Relaxed structures: In0.3125Ga0.6875As0.0625Sb0.9375/Al0.875Ga0.125As0.1875Sb0.8125 on GaSb(001)

Each layer is strained to the substrate's lattice, and an alloy is one quasirandom cell.

A superlattice of the two layers (Al22As6Ga17In9Sb42), relaxed in r2SCAN:
96
Lattice="8.6394 0 0 0 8.6394 0 0 0 37.0078" pbc="T T T"
Ga 0.035 0.071 0.662
In 0.056 4.229 0.658
Ga 4.252 4.329 0.762
Ga 4.279 8.632 0.824
Sb 6.53 0.025 2.18
Sb 6.412 4.3 2.24
Sb 2.103 8.587 2.336
Sb 2.213 4.397 2.412
In 6.529 6.506 3.912
In 6.497 2.136 3.96
In 2.141 2.157 4.038
Ga 2.118 6.504 3.989
Sb 4.264 6.56 5.526
Sb 4.349 2.083 5.681
Sb 0.057 6.46 5.663
Sb 8.608 2.197 5.762
Ga 0.007 8.626 7.187
Ga 4.32 8.598 7.168
Ga 8.564 4.349 7.296
In 4.415 4.363 7.253
Sb 2.18 8.63 8.703
Sb 6.47 8.615 8.69
Sb 2.089 4.33 8.806
As 6.573 4.336 8.793
Ga 6.495 2.224 10.174
Ga 6.499 6.407 10.179
Ga 2.173 2.133 10.251
Ga 2.171 6.507 10.268
Sb 0.003 2.086 11.733
Sb 4.355 6.454 11.745
Sb 8.629 6.553 11.718
Sb 4.338 2.186 11.762
Ga 4.321 4.335 13.325
Ga 4.333 8.627 13.257
Ga 8.637 8.624 13.312
In 0.01 4.333 13.369
Sb 2.184 8.552 14.826
Sb 6.467 8.632 14.792
Sb 6.376 4.321 14.948
Sb 2.273 4.412 14.965
In 2.188 2.126 16.52
Ga 2.206 6.516 16.534
In 6.45 2.096 16.592
In 6.438 6.539 16.61
Sb 0.119 6.514 18.153
Sb 0.028 2.134 18.252
Sb 4.288 2.114 18.319
Sb 4.203 6.53 18.274
Al 0.016 4.348 19.688
Al 4.3 4.317 19.758
Al 0.131 8.62 19.786
Al 4.178 0.008 19.892
Sb 6.512 8.637 21.228
As 2.114 0.022 21.298
Sb 2.128 4.304 21.275
Sb 6.507 4.316 21.267
Al 2.046 2.067 22.75
Al 2.137 6.58 22.667
Al 6.604 2.126 22.82
Al 6.485 6.503 22.774
As 0.032 2.118 24.237
Sb 4.297 2.119 24.203
Sb 4.277 6.521 24.239
Sb 0.026 6.5 24.26
Ga 0.016 4.212 25.634
Al 0.092 0.101 25.729
Al 4.301 4.305 25.695
Al 4.208 0.017 25.814
As 2.129 0.02 27.19
Sb 6.492 0.021 27.197
Sb 2.133 4.301 27.199
Sb 6.501 4.29 27.202
Al 2.145 2.052 28.627
Al 2.131 6.59 28.608
Ga 6.485 2.136 28.748
Al 6.496 6.496 28.726
Sb 0.029 2.123 30.228
Sb 4.281 2.133 30.197
Sb 0.034 6.522 30.236
Sb 4.275 6.51 30.21
Al 0.022 4.318 31.71
Al 4.288 4.301 31.715
Al 0.091 0.006 31.83
Al 4.209 0.024 31.796
As 2.162 0.027 33.228
Sb 6.456 0.025 33.244
Sb 6.482 4.281 33.246
Sb 2.149 4.297 33.277
Al 2.18 6.608 34.626
Al 2.08 2.034 34.725
Al 6.447 6.485 34.728
Al 6.56 2.134 34.853
Sb 0.027 6.571 36.139
As 0.046 2.042 36.156
Sb 4.269 2.135 36.281
Sb 4.28 6.505 36.256
